Relaxed structures: P-3m1 TiSe2(0001) on P4/nmm CuMnAs(110)

6 cells of TiSe2(0001) on 2 of CuMnAs(110), with [1-100] along [001]; the film is strained by +2.1% and +0.4% in the plane and −0.5% along its normal. The learned potential PET-MAD placed the film on the substrate, for up to three pairs of terminations. DFT then relaxed up to 6 Å on each side of the interface, with the rest of the substrate held and the rest of the film rigid, and the same atoms of each slab alone.

The interface (20 As, 20 Cu, 20 Mn, 24 Se and 12 Ti atoms), relaxed in r2SCAN+rVV10:
96
Lattice="0 6.2691 0 -10.6823 0 0 0 0 35.84" pbc="T T F"
As -8.012 1.655 6.595
As -2.671 1.655 6.595
Mn -5.341 2.13 6.595
Mn 0 2.13 6.595
Mn -8.012 4.139 6.595
Mn -2.671 4.139 6.595
As -5.341 4.614 6.595
As 0 4.614 6.595
Cu -9.347 0 7.93
Cu -6.676 0 7.93
Cu -4.006 0 7.93
Cu -1.335 0 7.93
As -5.341 1.655 9.265
As 0 1.655 9.265
Mn -8.012 2.13 9.265
Mn -2.671 2.13 9.265
Mn -5.341 4.139 9.265
Mn 0 4.139 9.265
As -8.012 4.614 9.265
As -2.671 4.614 9.265
Cu -9.347 0 10.601
Cu -6.676 0 10.601
Cu -4.006 0 10.601
Cu -1.335 0 10.601
As -8.012 1.655 11.936
As -2.671 1.655 11.936
Mn -5.341 2.13 11.936
Mn 0 2.13 11.936
Mn -8.012 4.139 11.936
Mn -2.671 4.139 11.936
As -5.341 4.614 11.936
As 0 4.614 11.936
Cu -9.347 0 13.271
Cu -6.676 0 13.271
Cu -4.006 0 13.271
Cu -1.335 0 13.271
As -5.341 1.67 14.573
As 0 1.689 14.564
Mn -8.002 2.12 14.609
Mn -2.681 2.12 14.609
Mn -5.341 4.162 14.605
Mn 0 4.18 14.642
As -8.023 4.61 14.59
As -2.66 4.61 14.59
Cu -9.354 0.013 15.885
Cu -6.685 0.008 15.881
Cu -3.999 0.008 15.88
Cu -1.329 0.013 15.885
As -7.991 1.677 17.23
As -2.693 1.676 17.23
Mn -0.001 2.173 17.193
As -5.342 4.623 17.201
Mn -5.342 2.132 17.278
Mn -7.992 4.182 17.345
Mn -2.691 4.182 17.345
As 0 4.689 17.337
Cu -9.367 0.132 18.491
Cu -1.316 0.132 18.49
Cu -6.665 6.261 18.494
Cu -4.02 6.261 18.492
Se -5.339 1.614 20.04
Se -7.311 4.663 20.243
Se -3.368 4.663 20.239
Se -9.039 1.461 20.519
Se -1.64 1.462 20.517
Se -10.68 4.569 20.623
Ti -5.343 5.788 21.629
Ti -7.085 2.482 21.82
Ti -3.587 2.5 21.819
Ti -8.936 5.655 22.075
Ti -1.744 5.659 22.07
Ti -10.681 2.547 22.155
Se -5.34 3.661 23.173
Se -7.03 0.464 23.31
Se -3.652 0.469 23.302
Se -8.789 3.559 23.469
Se -1.891 3.562 23.47
Se 0 0.432 23.587
Se -8.897 1.516 26.456
Se -5.336 1.516 26.456
Se -1.775 1.516 26.456
Se -10.677 4.651 26.456
Se -7.116 4.651 26.456
Se -3.556 4.651 26.456
Ti -7.122 2.553 27.96
Ti -3.561 2.553 27.96
Ti 0 2.553 27.96
Ti -8.902 5.688 27.96
Ti -5.341 5.688 27.96
Ti -1.78 5.688 27.96
Se -10.676 0.482 29.461
Se -7.115 0.482 29.461
Se -3.555 0.482 29.461
Se -8.896 3.616 29.461
Se -5.335 3.616 29.461
Se -1.774 3.616 29.461

The strained slab of P-3m1 TiSe2(0001) alone (24 Se and 12 Ti atoms), relaxed in r2SCAN+rVV10:
36
Lattice="0 6.2691 0 -10.6823 0 0 0 0 22.4" pbc="T T F"
Se -8.895 1.527 6.684
Se -5.334 1.527 6.684
Se -1.774 1.527 6.684
Se -10.675 4.661 6.684
Se -7.115 4.661 6.684
Se -3.554 4.661 6.684
Ti -10.675 2.578 8.187
Ti -7.114 2.578 8.187
Ti -3.554 2.578 8.187
Ti -8.895 5.713 8.187
Ti -5.334 5.713 8.187
Ti -1.773 5.713 8.187
Se -10.675 0.494 9.684
Se -7.115 0.494 9.684
Se -3.554 0.494 9.684
Se -8.895 3.629 9.684
Se -5.334 3.629 9.684
Se -1.774 3.629 9.684
Se -8.89 1.552 12.667
Se -5.329 1.552 12.667
Se -1.768 1.552 12.667
Se -10.67 4.686 12.667
Se -7.109 4.686 12.667
Se -3.549 4.686 12.667
Ti -10.675 2.589 14.172
Ti -7.115 2.589 14.172
Ti -3.554 2.589 14.172
Ti -8.895 5.723 14.172
Ti -5.334 5.723 14.172
Ti -1.774 5.723 14.172
Se -10.669 0.517 15.673
Se -7.109 0.517 15.673
Se -3.548 0.517 15.673
Se -8.889 3.652 15.673
Se -5.328 3.652 15.673
Se -1.767 3.652 15.673

The interface (20 As, 20 Cu, 20 Mn, 24 Se and 12 Ti atoms), relaxed in r2SCAN+rVV10:
96
Lattice="0 6.2691 0 -10.6823 0 0 0 0 38.4" pbc="T T F"
Cu -9.347 0 7.307
Cu -6.676 0 7.307
Cu -4.006 0 7.307
Cu -1.335 0 7.307
As -5.341 1.655 8.642
As 0 1.655 8.642
Mn -8.012 2.13 8.642
Mn -2.671 2.13 8.642
Mn -5.341 4.139 8.642
Mn 0 4.139 8.642
As -8.012 4.614 8.642
As -2.671 4.614 8.642
Cu -9.347 0 9.977
Cu -6.676 0 9.977
Cu -4.006 0 9.977
Cu -1.335 0 9.977
As -8.012 1.655 11.313
As -2.671 1.655 11.313
Mn -5.341 2.13 11.313
Mn 0 2.13 11.313
Mn -8.012 4.139 11.313
Mn -2.671 4.139 11.313
As -5.341 4.614 11.313
As 0 4.614 11.313
Cu -9.347 0 12.648
Cu -6.676 0 12.648
Cu -4.006 0 12.648
Cu -1.335 0 12.648
As -5.341 1.655 13.983
As 0 1.655 13.983
Mn -8.012 2.13 13.983
Mn -2.671 2.13 13.983
Mn -5.341 4.139 13.983
Mn 0 4.139 13.983
As -8.012 4.614 13.983
As -2.671 4.614 13.983
Cu -9.344 0.001 15.303
Cu -6.678 0.004 15.304
Cu -4.003 0.006 15.306
Cu -1.341 0.003 15.305
As -8.023 1.642 16.61
As -2.664 1.643 16.615
As -5.339 4.63 16.602
As -0.004 4.624 16.579
Mn -5.343 2.126 16.652
Mn -0.003 2.114 16.653
Mn -8.006 4.143 16.652
Mn -2.678 4.144 16.654
Cu -9.349 0.01 18.026
Cu -6.687 0.001 18.004
Cu -3.999 0.001 18.019
Cu -1.34 0.01 18.041
As -0.001 1.65 19.236
As -5.355 1.661 19.172
Mn -10.671 4.157 19.21
As -8.01 4.602 19.184
As -2.671 4.599 19.198
Mn -5.348 4.207 19.343
Mn -7.984 2.078 19.375
Mn -2.724 2.073 19.395
Se -5.447 4.96 21.948
Se -7.36 1.834 22.01
Se -3.555 1.83 22.036
Se -9.135 4.952 22.164
Se -1.823 4.956 22.209
Se -0.137 1.807 22.287
Ti -5.461 2.878 23.478
Ti -7.284 5.99 23.531
Ti -3.652 5.997 23.573
Ti -9.059 2.894 23.702
Ti -1.876 2.899 23.737
Ti -0.132 6.03 23.805
Se -5.48 0.804 24.963
Se -7.18 3.931 25.037
Se -3.764 3.926 25.068
Se -8.944 0.778 25.163
Se -1.98 0.78 25.196
Se -0.114 3.914 25.258
Se -7.247 1.843 28.16
Se -3.686 1.843 28.16
Se -0.126 1.843 28.16
Se -9.027 4.977 28.16
Se -5.467 4.977 28.16
Se -1.906 4.977 28.16
Ti -9.033 2.88 29.665
Ti -5.472 2.88 29.665
Ti -1.911 2.88 29.665
Ti -7.252 6.015 29.665
Ti -3.692 6.015 29.665
Ti -0.131 6.015 29.665
Se -9.027 0.809 31.166
Se -5.466 0.809 31.166
Se -1.905 0.809 31.166
Se -7.246 3.943 31.166
Se -3.685 3.943 31.166
Se -0.125 3.943 31.166
